Relaxed point defects in Hf12ZrN7 (R-3)

Each is one defect in a periodic cell, named by the atoms that it adds and removes. Nearby atoms may have rearranged, and its site needn't be the most stable one. Unless it was free, the lattice is the bulk crystal's, which may come from another functional.

One interstitial O atom (Hf48N28OZr4), relaxed in r2SCAN with the lattice free:
81
Lattice="-5.7463 9.9862 -0.0193 -11.5102 -0.0102 -0.0022 -23.0066 13.2822 10.4855" pbc="T T T"
Hf -3.101 0.753 0.02
Hf -9.274 2.304 -0.006
N -4.392 2.052 1.24
N -5.27 5.134 1.248
N -18.599 11.235 1.23
N -7.503 2.832 1.265
N -11.458 6.669 1.264
N -17.683 8.196 1.256
N -9.249 8.961 1.255
N -15.453 10.53 1.277
Hf -15.904 8.771 2.549
Hf -18.972 9.462 2.523
Hf -13.703 11.041 2.539
Hf -19.894 12.545 2.53
Zr -5.717 3.33 2.58
Hf -8.782 4.139 2.615
Hf -11.858 4.898 2.586
Hf -14.999 5.605 2.602
Hf -18.033 6.388 2.556
Hf -9.761 7.21 2.573
Hf -12.803 7.864 2.607
Hf -10.599 10.24 2.579
Hf -16.855 11.746 2.559
N -10.114 5.385 3.877
N -13.237 6.121 3.875
N -11.038 8.451 3.865
N -17.237 9.97 3.885
N -23.426 11.506 3.872
N -21.195 13.818 3.89
N -24.305 14.584 3.883
Hf -19.413 14.34 5.137
Zr -11.472 6.64 5.201
Hf -14.562 7.419 5.234
Hf -17.656 8.235 5.211
Hf -23.868 9.726 5.17
Hf -15.524 10.498 5.216
Hf -18.548 11.195 5.209
Hf -21.675 12.078 5.156
Hf -24.687 12.781 5.193
Hf -16.338 13.567 5.21
Hf -22.569 15.048 5.155
Hf -25.628 15.872 5.153
Hf -20.797 8.95 5.277
N -15.9 8.679 6.49
N -19.006 9.461 6.508
N -16.787 11.769 6.498
N -22.933 13.323 6.496
N -29.16 14.819 6.517
N -26.974 17.161 6.51
N -30.074 17.891 6.502
Zr -17.223 9.969 7.825
Hf -23.358 11.517 7.788
Hf -26.488 12.239 7.798
Hf -29.565 13.03 7.796
Hf -24.314 14.526 7.801
Hf -27.382 15.394 7.788
Hf -30.437 16.089 7.786
Hf -22.116 16.89 7.849
Hf -25.194 17.674 7.782
Hf -28.352 18.371 7.789
Hf -31.402 19.181 7.776
Hf -20.287 10.77 7.871
Hf -21.268 13.826 7.853
N -21.64 12.017 9.127
N -22.556 15.085 9.118
N -28.728 16.622 9.113
N -34.927 18.141 9.129
N -32.697 20.477 9.137
N -35.799 21.244 9.14
O -24.709 12.749 9.191
Hf -35.365 16.345 10.402
Hf -27.021 17.148 10.445
Hf -33.173 18.705 10.399
Hf -36.181 19.413 10.415
Hf -30.955 20.958 10.45
Hf -34.029 21.683 10.43
Hf -37.126 22.5 10.414
Zr -34.416 13.298 10.474
Hf -29.166 14.903 10.456
Hf -30.036 17.85 10.457
Hf -27.829 20.224 10.47
